Relaxed structures from a DFT study of O at the coincidence interface of Ru(0001) with N-terminated TiN(111)

They can include metastable forms and reference structures, such as a clean host or a free molecule. Learned potentials proposed many of the starting structures, and made any amorphous part.

A periodic cell (N52ORu95Ti39), relaxed in r2SCAN with the first 42 atoms held:
187
Lattice="10.8172 0 0 -5.4086 9.368 0 0 0 21.232" pbc="T T T"
Ti 9.142 0.447 17.533
Ti 2.053 4.12 17.533
Ti -0.006 6.266 17.526
Ti 2.904 6.96 17.526
Ti -2.039 8.423 17.533
Ti 0.849 9.133 17.526
Ti 4.146 1.973 17.613
Ti 7.047 2.635 17.568
Ti -0.863 3.334 17.613
Ti 4.995 4.84 17.568
Ti -2.886 5.515 17.568
Ti 5.872 7.684 17.613
Ti 1.249 1.207 17.658
N 6.658 4.33 18.434
N 5.812 1.442 18.498
N 8.687 2.13 18.496
N 3.737 3.673 18.496
N -1.236 5.042 18.498
N 4.58 6.506 18.498
N -3.269 7.188 18.496
N 1.652 5.78 18.646
N -0.401 7.94 18.646
N 2.496 8.638 18.646
N 2.963 0.699 18.653
N 0.832 2.946 18.653
N 5.36 9.345 18.653
Ru 1.287 4.35 20.306
Ru -1.457 8.971 20.306
Ru 3.917 9.037 20.306
Ru 2.669 1.918 20.371
Ru 5.381 1.933 20.412
Ru 8.085 2.048 20.424
Ru -0.076 2.082 20.371
Ru 3.967 4.235 20.424
Ru 6.658 4.33 20.426
Ru -1.445 4.423 20.412
Ru 2.571 6.641 20.393
Ru 5.22 6.634 20.412
Ru -2.897 6.708 20.424
Ru -0.116 6.714 20.393
Ru -4.254 8.991 20.371
Ru 1.291 9.004 20.393
Ru -0.095 0.436 1.211
Ru 2.609 0.416 1.211
Ru 5.306 0.414 1.226
Ru 8.028 0.428 1.216
Ru 3.964 2.748 1.242
Ru -1.427 2.772 1.241
Ru 1.272 2.764 1.212
Ru 6.676 2.772 1.248
Ru -0.073 5.105 1.223
Ru 2.613 5.104 1.213
Ru 1.261 7.449 1.21
Ru -4.161 7.459 1.242
Ru -1.447 7.452 1.216
Ru 3.961 7.464 1.226
Ru -2.803 5.11 1.253
Ru 5.321 5.102 1.253
Ru 1.283 4.325 3.348
Ru -0.077 6.667 3.346
Ru 2.629 6.662 3.349
Ru -1.426 9.001 3.348
Ru 1.279 9.006 3.338
Ru 3.976 9.011 3.345
Ru -0.073 1.988 3.364
Ru 2.634 1.976 3.363
Ru 5.34 1.975 3.36
Ru 8.044 1.987 3.358
Ru -1.427 4.334 3.355
Ru 3.985 4.317 3.355
Ru 6.685 4.324 3.372
Ru -2.783 6.661 3.362
Ru 5.324 6.655 3.363
Ru -4.137 9.006 3.357
Ru -0.053 0.411 5.489
Ru 2.649 0.421 5.49
Ru 5.355 0.42 5.528
Ru 8.057 0.413 5.52
Ru -1.411 2.758 5.512
Ru 1.29 2.76 5.501
Ru 4.002 2.759 5.516
Ru 6.699 2.759 5.486
Ru -2.762 5.094 5.526
Ru -0.057 5.099 5.527
Ru 2.649 5.104 5.518
Ru 5.362 5.098 5.532
Ru -4.109 7.445 5.492
Ru -1.405 7.445 5.517
Ru 1.295 7.447 5.518
Ru 4.003 7.441 5.521
Ru -0.047 1.97 7.608
Ru 2.667 1.976 7.607
Ru 8.107 1.96 7.648
Ru 1.315 4.322 7.624
Ru -2.75 6.634 7.636
Ru 2.657 6.664 7.649
Ru -4.091 8.999 7.603
Ru -1.391 9.009 7.623
Ru 4.019 9.012 7.612
Ru 5.336 1.954 7.673
Ru -1.395 4.33 7.684
Ru 4.027 4.32 7.665
Ru 6.716 4.35 7.7
Ru 5.379 6.639 7.654
Ru -0.028 6.654 7.653
Ru 1.313 8.997 7.688
O 6.732 2.735 8.841
Ru 1.258 2.757 9.65
Ru -0.018 0.36 9.658
Ru 2.684 0.468 9.656
Ru -1.341 2.689 9.723
Ru -0.039 5.089 9.748
Ru 2.639 5.129 9.701
Ru 1.331 7.431 9.732
Ru 4.062 7.419 9.677
Ru -3.997 7.454 9.679
Ru -1.333 7.479 9.679
Ru 8.121 0.299 9.756
Ru 5.341 0.376 9.768
Ru 3.903 2.824 9.751
Ru -2.652 5.13 9.842
Ru 5.361 5.205 9.84
N 6.645 4.414 11.353
N 1.598 5.793 11.44
N 5.749 1.428 11.48
N 8.677 2.134 11.473
N -1.266 5.085 11.469
N 4.508 6.498 11.494
N -0.438 7.957 11.492
N 2.433 8.635 11.506
N 10.753 0.037 11.633
N 2.879 0.707 11.636
N 0.815 2.913 11.613
N 3.678 3.611 11.564
N -3.391 7.257 11.599
Ti 5.41 3.111 12.41
Ti 8.253 3.862 12.439
Ti 7.444 0.995 12.515
Ti -0.457 1.733 12.51
Ti 2.466 2.391 12.522
Ti 6.163 6.039 12.505
Ti -1.717 6.769 12.529
Ti 4.093 8.187 12.539
Ti -3.814 8.919 12.512
Ti 4.556 0.234 12.569
Ti 0.373 4.601 12.567
Ti 3.261 5.281 12.557
Ti 1.215 7.456 12.586
N 9.114 0.49 13.847
N 4.139 1.946 13.846
N 7.037 2.668 13.787
N -0.88 3.373 13.825
N 4.971 4.823 13.804
N -2.94 5.532 13.812
N -0.037 6.258 13.829
N 2.887 6.978 13.832
N 0.8 9.145 13.831
N 1.216 1.217 13.892
N 2.041 4.098 13.852
N 5.795 7.703 13.862
N -2.109 8.42 13.871
Ti 5.793 1.44 15.031
Ti 8.714 2.173 15.027
Ti 3.726 3.624 15.033
Ti 6.63 4.337 14.988
Ti -1.254 5.052 15.032
Ti 1.643 5.796 15.044
Ti 4.533 6.52 15.041
Ti -3.344 7.22 15.048
Ti -0.424 7.915 15.044
Ti 2.447 8.656 15.037
Ti 10.79 0.011 15.074
Ti 2.891 0.735 15.079
Ti 0.812 2.9 15.072
N 7.477 0.972 16.234
N 5.39 3.132 16.208
N 8.305 3.852 16.206
N 3.308 5.293 16.239
N 6.223 6.019 16.21
N -1.68 6.739 16.24
N 4.565 0.252 16.253
N -0.424 1.695 16.281
N 2.476 2.402 16.285
N 0.4 4.574 16.256
N 1.234 7.457 16.265
N 4.142 8.18 16.257
N -3.766 8.909 16.288

A periodic cell (N52ORu95Ti39), relaxed in r2SCAN with the first 42 atoms held:
187
Lattice="10.8172 0 0 -5.4086 9.368 0 0 0 21.232" pbc="T T T"
Ti 9.142 0.447 17.533
Ti 2.053 4.12 17.533
Ti -0.006 6.266 17.526
Ti 2.904 6.96 17.526
Ti -2.039 8.423 17.533
Ti 0.849 9.133 17.526
Ti 4.146 1.973 17.613
Ti 7.047 2.635 17.568
Ti -0.863 3.334 17.613
Ti 4.995 4.84 17.568
Ti -2.886 5.515 17.568
Ti 5.872 7.684 17.613
Ti 1.249 1.207 17.658
N 6.658 4.33 18.434
N 5.812 1.442 18.498
N 8.687 2.13 18.496
N 3.737 3.673 18.496
N -1.236 5.042 18.498
N 4.58 6.506 18.498
N -3.269 7.188 18.496
N 1.652 5.78 18.646
N -0.401 7.94 18.646
N 2.496 8.638 18.646
N 2.963 0.699 18.653
N 0.832 2.946 18.653
N 5.36 9.345 18.653
Ru 1.287 4.35 20.306
Ru -1.457 8.971 20.306
Ru 3.917 9.037 20.306
Ru 2.669 1.918 20.371
Ru 5.381 1.933 20.412
Ru 8.085 2.048 20.424
Ru -0.076 2.082 20.371
Ru 3.967 4.235 20.424
Ru 6.658 4.33 20.426
Ru -1.445 4.423 20.412
Ru 2.571 6.641 20.393
Ru 5.22 6.634 20.412
Ru -2.897 6.708 20.424
Ru -0.116 6.714 20.393
Ru -4.254 8.991 20.371
Ru 1.291 9.004 20.393
Ru -0.105 0.438 1.211
Ru 2.593 0.42 1.211
Ru 5.296 0.416 1.227
Ru 8.012 0.432 1.215
Ru -1.439 2.776 1.243
Ru 1.26 2.766 1.21
Ru 3.951 2.751 1.242
Ru -0.089 5.109 1.227
Ru 2.604 5.107 1.216
Ru -4.174 7.464 1.242
Ru -1.46 7.453 1.215
Ru 1.249 7.453 1.207
Ru 3.948 7.467 1.227
Ru 6.662 2.774 1.253
Ru -2.813 5.113 1.252
Ru 5.307 5.106 1.252
Ru 1.257 4.33 3.342
Ru -0.105 6.672 3.35
Ru 2.602 6.67 3.349
Ru -1.458 9.006 3.342
Ru 1.252 9.015 3.35
Ru 3.949 9.021 3.342
Ru -0.099 1.993 3.365
Ru 2.604 1.981 3.365
Ru 5.315 1.98 3.364
Ru 8.012 1.991 3.36
Ru -1.452 4.342 3.365
Ru 3.957 4.326 3.361
Ru 6.659 4.33 3.363
Ru -2.811 6.671 3.361
Ru 5.295 6.667 3.364
Ru -4.166 9.014 3.365
Ru -0.103 0.423 5.5
Ru 2.605 0.431 5.5
Ru 5.303 0.428 5.536
Ru 8.003 0.425 5.529
Ru -1.456 2.766 5.503
Ru 1.244 2.772 5.5
Ru 3.95 2.772 5.501
Ru 6.648 2.775 5.503
Ru -2.806 5.101 5.504
Ru -0.102 5.111 5.536
Ru 2.602 5.119 5.528
Ru 5.315 5.118 5.503
Ru -1.449 7.45 5.528
Ru -4.156 7.455 5.502
Ru 1.249 7.454 5.494
Ru 3.955 7.455 5.535
Ru -0.101 1.981 7.606
Ru 2.596 1.991 7.605
Ru 7.979 2.001 7.635
Ru 1.261 4.321 7.635
Ru 3.982 4.351 7.634
Ru -2.801 6.639 7.635
Ru -4.153 9.018 7.606
Ru -1.468 9.009 7.635
Ru 3.956 9.028 7.635
Ru 5.311 1.99 7.66
Ru -1.458 4.333 7.66
Ru 6.658 4.33 7.687
Ru -0.131 6.645 7.681
Ru 2.641 6.662 7.68
Ru 5.305 6.666 7.659
Ru 1.239 9.053 7.681
O 1.251 7.452 8.836
Ru -0.063 0.384 9.665
Ru 8.027 0.435 9.732
Ru 2.617 0.484 9.665
Ru -1.492 2.67 9.676
Ru 1.193 2.756 9.665
Ru 3.888 2.852 9.675
Ru 2.601 5.093 9.731
Ru -4.055 7.469 9.676
Ru -1.47 7.465 9.731
Ru 5.252 0.495 9.774
Ru 6.588 2.721 9.803
Ru -0.135 5.031 9.774
Ru -2.731 5.074 9.801
Ru 5.3 5.196 9.801
Ru 4.04 7.464 9.773
N 6.659 4.33 11.281
N 1.633 5.739 11.444
N -0.427 7.979 11.443
N 2.541 8.643 11.443
N 5.859 1.445 11.493
N -1.259 5.082 11.494
N 4.558 6.465 11.493
N 10.794 0.022 11.636
N 2.914 0.699 11.636
N 8.777 2.163 11.576
N 0.858 2.904 11.636
N 3.723 3.58 11.576
N -3.341 7.249 11.576
Ti 1.25 7.454 12.398
Ti 7.531 0.955 12.542
Ti -0.395 1.71 12.518
Ti 2.507 2.381 12.516
Ti 5.413 3.105 12.5
Ti 8.343 3.865 12.5
Ti 3.299 5.263 12.542
Ti 6.22 6.024 12.5
Ti -1.67 6.774 12.542
Ti -3.77 8.9 12.517
Ti 4.595 0.237 12.568
Ti 0.419 4.591 12.568
Ti 4.145 8.165 12.566
N 4.171 1.938 13.848
N 7.068 2.653 13.808
N -0.844 3.373 13.849
N 5 4.815 13.808
N -2.911 5.524 13.808
N 0.002 6.264 13.803
N 2.903 6.968 13.803
N 5.829 7.681 13.848
N 0.843 9.128 13.803
N 9.159 0.477 13.857
N 1.25 1.208 13.907
N 2.07 4.091 13.857
N -2.073 8.424 13.857
Ti 5.824 1.439 15.042
Ti 8.732 2.163 15.042
Ti 3.743 3.619 15.041
Ti 6.658 4.33 15
Ti -1.239 5.054 15.042
Ti 1.667 5.809 15.024
Ti 4.57 6.498 15.041
Ti -3.318 7.21 15.042
Ti -0.384 7.913 15.024
Ti 2.465 8.638 15.024
Ti 2.923 0.73 15.079
Ti 0.826 2.897 15.079
Ti 5.407 9.365 15.078
N 7.494 0.96 16.237
N 5.408 3.127 16.214
N 8.326 3.849 16.213
N 3.321 5.292 16.237
N 6.241 6.015 16.213
N -1.657 6.74 16.237
N 4.583 0.246 16.252
N -0.405 1.686 16.287
N 2.49 2.4 16.287
N 0.416 4.576 16.252
N 1.249 7.453 16.261
N 4.158 8.17 16.252
N -3.747 8.905 16.287

A periodic cell (N52ORu95Ti39), relaxed in r2SCAN with the first 42 atoms held:
187
Lattice="10.8172 0 0 -5.4086 9.368 0 0 0 21.232" pbc="T T T"
Ti 9.142 0.447 17.533
Ti 2.053 4.12 17.533
Ti -0.006 6.266 17.526
Ti 2.904 6.96 17.526
Ti -2.039 8.423 17.533
Ti 0.849 9.133 17.526
Ti 4.146 1.973 17.613
Ti 7.047 2.635 17.568
Ti -0.863 3.334 17.613
Ti 4.995 4.84 17.568
Ti -2.886 5.515 17.568
Ti 5.872 7.684 17.613
Ti 1.249 1.207 17.658
N 6.658 4.33 18.434
N 5.812 1.442 18.498
N 8.687 2.13 18.496
N 3.737 3.673 18.496
N -1.236 5.042 18.498
N 4.58 6.506 18.498
N -3.269 7.188 18.496
N 1.652 5.78 18.646
N -0.401 7.94 18.646
N 2.496 8.638 18.646
N 2.963 0.699 18.653
N 0.832 2.946 18.653
N 5.36 9.345 18.653
Ru 1.287 4.35 20.306
Ru -1.457 8.971 20.306
Ru 3.917 9.037 20.306
Ru 2.669 1.918 20.371
Ru 5.381 1.933 20.412
Ru 8.085 2.048 20.424
Ru -0.076 2.082 20.371
Ru 3.967 4.235 20.424
Ru 6.658 4.33 20.426
Ru -1.445 4.423 20.412
Ru 2.571 6.641 20.393
Ru 5.22 6.634 20.412
Ru -2.897 6.708 20.424
Ru -0.116 6.714 20.393
Ru -4.254 8.991 20.371
Ru 1.291 9.004 20.393
Ru 2.61 0.435 1.211
Ru 5.312 0.433 1.226
Ru 8.028 0.447 1.216
Ru -0.089 0.456 1.213
Ru -1.422 2.793 1.238
Ru 1.273 2.783 1.213
Ru 3.967 2.769 1.243
Ru -0.073 5.124 1.226
Ru 2.618 5.124 1.214
Ru -4.158 7.479 1.244
Ru -1.446 7.471 1.214
Ru 1.265 7.47 1.212
Ru 3.963 7.485 1.224
Ru 6.678 2.791 1.252
Ru -2.798 5.13 1.252
Ru 5.322 5.123 1.252
Ru 1.288 4.369 3.345
Ru -0.069 6.706 3.346
Ru -1.424 9.043 3.342
Ru 1.289 9.052 3.348
Ru 3.981 9.055 3.342
Ru -0.066 2.028 3.365
Ru 2.635 2.02 3.363
Ru 5.35 2.021 3.364
Ru 8.046 2.029 3.36
Ru -1.423 4.378 3.364
Ru 3.989 4.363 3.362
Ru 6.691 4.365 3.362
Ru -2.779 6.702 3.364
Ru 2.635 6.706 3.352
Ru 5.329 6.702 3.366
Ru -4.135 9.05 3.362
Ru -0.043 0.482 5.517
Ru 2.661 0.488 5.488
Ru 5.363 0.494 5.509
Ru 8.069 0.497 5.534
Ru -1.399 2.828 5.488
Ru 1.3 2.829 5.512
Ru 4.005 2.831 5.498
Ru 6.716 2.837 5.523
Ru -2.743 5.164 5.531
Ru -0.046 5.17 5.537
Ru 2.654 5.173 5.524
Ru 5.372 5.174 5.519
Ru -4.097 7.514 5.504
Ru -1.392 7.517 5.5
Ru 1.307 7.52 5.515
Ru 4.014 7.52 5.527
Ru -0.001 2.039 7.635
Ru 2.67 2.06 7.6
Ru 5.39 2.085 7.65
Ru 4.048 4.419 7.632
Ru -2.724 6.721 7.638
Ru -0.021 6.748 7.646
Ru 5.383 6.741 7.649
Ru 2.679 6.762 7.641
Ru -4.072 9.093 7.601
Ru -1.384 9.091 7.604
Ru 8.041 2.068 7.681
Ru 1.324 4.416 7.663
Ru 6.734 4.41 7.703
Ru -1.385 4.462 7.7
Ru 1.339 9.115 7.654
Ru 4.021 9.102 7.661
O -1.353 2.849 8.832
Ru 0.03 0.388 9.695
Ru 2.704 0.539 9.658
Ru 5.377 0.571 9.677
Ru 1.322 2.833 9.685
Ru 3.953 2.93 9.672
Ru 2.661 5.228 9.687
Ru -3.982 7.544 9.668
Ru 4.061 7.505 9.708
Ru -1.288 7.585 9.686
Ru 1.371 7.596 9.692
Ru 8.075 0.484 9.81
Ru -2.676 5.276 9.847
Ru 0.086 5.29 9.824
Ru 5.375 5.277 9.795
Ru 6.615 2.839 9.865
N 6.604 4.316 11.314
N -1.285 4.968 11.379
N 1.583 5.708 11.441
N 5.787 1.389 11.514
N 8.653 2.019 11.466
N 4.509 6.433 11.481
N -0.458 7.878 11.541
N 2.444 8.557 11.468
N 2.865 0.671 11.644
N 0.794 2.845 11.591
N 3.691 3.541 11.598
N -3.421 7.196 11.589
N 5.344 9.331 11.626
Ti 8.297 3.734 12.404
Ti 4.532 0.17 12.528
Ti -0.496 1.664 12.47
Ti 2.446 2.356 12.525
Ti 5.358 3.031 12.527
Ti 3.251 5.222 12.549
Ti 6.161 5.958 12.533
Ti -1.74 6.688 12.485
Ti -3.817 8.858 12.522
Ti 7.462 0.879 12.552
Ti 0.355 4.517 12.554
Ti 1.2 7.399 12.576
Ti 4.104 8.101 12.568
N 9.116 0.438 13.845
N 7.038 2.614 13.795
N -0.892 3.322 13.807
N 2.027 4.05 13.848
N 4.962 4.775 13.82
N -2.947 5.474 13.791
N -0.047 6.202 13.815
N 2.872 6.923 13.827
N 0.792 9.095 13.835
N 1.209 1.172 13.892
N 4.131 1.901 13.858
N 5.795 7.648 13.853
N -2.108 8.377 13.857
Ti 5.794 1.396 15.041
Ti 8.701 2.136 15.022
Ti 3.717 3.598 15.047
Ti 6.637 4.301 15.004
Ti -1.274 5.021 15.016
Ti 1.636 5.755 15.04
Ti 4.531 6.475 15.041
Ti -3.351 7.186 15.039
Ti -0.427 7.875 15.035
Ti 2.448 8.605 15.041
Ti 2.892 0.71 15.076
Ti 0.791 2.857 15.068
Ti 5.377 9.345 15.072
N 7.477 0.941 16.237
N 5.387 3.103 16.212
N 8.303 3.824 16.206
N 0.392 4.55 16.25
N 3.302 5.272 16.244
N 6.225 5.993 16.21
N -1.683 6.713 16.233
N 4.562 0.225 16.252
N -0.424 1.669 16.282
N 2.468 2.379 16.285
N 1.229 7.432 16.263
N 4.141 8.155 16.258
N -3.765 8.885 16.282

A periodic cell (N52ORu95Ti39), relaxed in r2SCAN with the first 42 atoms held:
187
Lattice="10.8172 0 0 -5.4086 9.368 0 0 0 21.232" pbc="T T T"
Ti 9.142 0.447 17.533
Ti 2.053 4.12 17.533
Ti -0.006 6.266 17.526
Ti 2.904 6.96 17.526
Ti -2.039 8.423 17.533
Ti 0.849 9.133 17.526
Ti 4.146 1.973 17.613
Ti 7.047 2.635 17.568
Ti -0.863 3.334 17.613
Ti 4.995 4.84 17.568
Ti -2.886 5.515 17.568
Ti 5.872 7.684 17.613
Ti 1.249 1.207 17.658
N 6.658 4.33 18.434
N 5.812 1.442 18.498
N 8.687 2.13 18.496
N 3.737 3.673 18.496
N -1.236 5.042 18.498
N 4.58 6.506 18.498
N -3.269 7.188 18.496
N 1.652 5.78 18.646
N -0.401 7.94 18.646
N 2.496 8.638 18.646
N 2.963 0.699 18.653
N 0.832 2.946 18.653
N 5.36 9.345 18.653
Ru 1.287 4.35 20.306
Ru -1.457 8.971 20.306
Ru 3.917 9.037 20.306
Ru 2.669 1.918 20.371
Ru 5.381 1.933 20.412
Ru 8.085 2.048 20.424
Ru -0.076 2.082 20.371
Ru 3.967 4.235 20.424
Ru 6.658 4.33 20.426
Ru -1.445 4.423 20.412
Ru 2.571 6.641 20.393
Ru 5.22 6.634 20.412
Ru -2.897 6.708 20.424
Ru -0.116 6.714 20.393
Ru -4.254 8.991 20.371
Ru 1.291 9.004 20.393
Ru -0.106 0.44 1.212
Ru 2.596 0.424 1.213
Ru 5.294 0.419 1.225
Ru 8.015 0.435 1.21
Ru -1.44 2.781 1.243
Ru 1.259 2.774 1.21
Ru 3.95 2.758 1.239
Ru -2.814 5.116 1.25
Ru -0.086 5.112 1.224
Ru 2.603 5.11 1.212
Ru -4.174 7.469 1.241
Ru -1.458 7.462 1.212
Ru 1.247 7.459 1.214
Ru 3.95 7.475 1.226
Ru 6.664 2.779 1.253
Ru 5.308 5.109 1.251
Ru -0.102 6.684 3.348
Ru 2.602 6.681 3.343
Ru -1.453 9.018 3.348
Ru 1.252 9.026 3.349
Ru 3.951 9.03 3.348
Ru -0.097 2.003 3.357
Ru 2.605 1.993 3.362
Ru 5.315 1.992 3.357
Ru 8.011 2.004 3.36
Ru -1.452 4.348 3.364
Ru 1.257 4.342 3.351
Ru 3.958 4.336 3.36
Ru 6.658 4.336 3.368
Ru -2.811 6.68 3.351
Ru 5.296 6.678 3.359
Ru -4.166 9.024 3.36
Ru -0.101 0.436 5.509
Ru 2.605 0.45 5.494
Ru 5.314 0.446 5.54
Ru 8.008 0.442 5.499
Ru -1.457 2.779 5.513
Ru 1.244 2.786 5.501
Ru 3.952 2.791 5.498
Ru 6.654 2.789 5.528
Ru -2.808 5.122 5.495
Ru -0.102 5.128 5.522
Ru 2.601 5.139 5.511
Ru 5.312 5.137 5.507
Ru -4.152 7.471 5.492
Ru -1.447 7.468 5.502
Ru 1.254 7.48 5.536
Ru 3.957 7.476 5.53
Ru -0.092 2.007 7.625
Ru 2.604 2.019 7.603
Ru -1.469 4.345 7.646
Ru 1.259 4.35 7.611
Ru 3.968 4.369 7.623
Ru -2.8 6.666 7.625
Ru 5.311 6.706 7.646
Ru -4.145 9.03 7.603
Ru -1.455 9.029 7.607
Ru 3.988 9.025 7.649
Ru 5.297 2.025 7.671
Ru 7.993 2.068 7.677
Ru 6.659 4.348 7.673
Ru -0.074 6.7 7.656
Ru 2.598 6.716 7.682
Ru 1.212 9.012 7.7
O 8.029 0.469 8.83
Ru 2.636 0.5 9.646
Ru 0.002 0.396 9.684
Ru 5.235 0.49 9.748
Ru -1.424 2.754 9.73
Ru 1.208 2.794 9.659
Ru 3.877 2.907 9.686
Ru -0.139 5.097 9.7
Ru 2.55 5.163 9.686
Ru 5.299 5.225 9.731
Ru -4.037 7.474 9.685
Ru -1.403 7.496 9.664
Ru -2.764 5.086 9.763
Ru 4.011 7.437 9.754
Ru 6.522 2.844 9.867
Ru 1.217 7.451 9.893
N 6.642 4.338 11.375
N -0.379 7.93 11.447
N 2.488 8.534 11.444
N 5.863 1.415 11.456
N 8.746 2.151 11.517
N -1.234 5.089 11.481
N 1.662 5.781 11.479
N 4.537 6.455 11.5
N 10.78 0.006 11.621
N 2.92 0.677 11.634
N 0.858 2.898 11.628
N 3.74 3.562 11.604
N -3.362 7.235 11.588
Ti 7.54 0.891 12.422
Ti -0.417 1.7 12.492
Ti 2.508 2.365 12.507
Ti 5.431 3.075 12.517
Ti 8.346 3.874 12.475
Ti 3.303 5.244 12.547
Ti 6.197 6.004 12.504
Ti -1.68 6.762 12.526
Ti 4.111 8.15 12.537
Ti -3.782 8.893 12.516
Ti 4.599 0.217 12.565
Ti 0.421 4.588 12.551
Ti 1.255 7.427 12.617
N 9.143 0.466 13.831
N 4.171 1.921 13.848
N 7.076 2.639 13.796
N -0.846 3.359 13.834
N 5.001 4.8 13.824
N -2.914 5.515 13.808
N -0.006 6.239 13.835
N 2.916 6.949 13.845
N 0.845 9.128 13.815
N 1.244 1.198 13.892
N 2.069 4.08 13.861
N 5.818 7.676 13.851
N -2.069 8.409 13.852
Ti 5.833 1.411 15.031
Ti 8.72 2.153 15.018
Ti 3.749 3.604 15.041
Ti 6.661 4.324 15.008
Ti -1.23 5.049 15.032
Ti 4.562 6.499 15.048
Ti -3.316 7.203 15.037
Ti -0.4 7.903 15.046
Ti 2.472 8.644 15.035
Ti 2.922 0.722 15.073
Ti 0.824 2.881 15.071
Ti 1.666 5.779 15.054
Ti 5.408 9.359 15.072
N 7.498 0.958 16.237
N 5.41 3.12 16.21
N 8.323 3.838 16.207
N 3.323 5.281 16.242
N 6.243 6.01 16.211
N -1.664 6.733 16.241
N 4.582 0.241 16.254
N -0.406 1.682 16.28
N 2.489 2.391 16.286
N 0.414 4.565 16.257
N 1.249 7.449 16.265
N 4.16 8.169 16.255
N -3.75 8.9 16.284
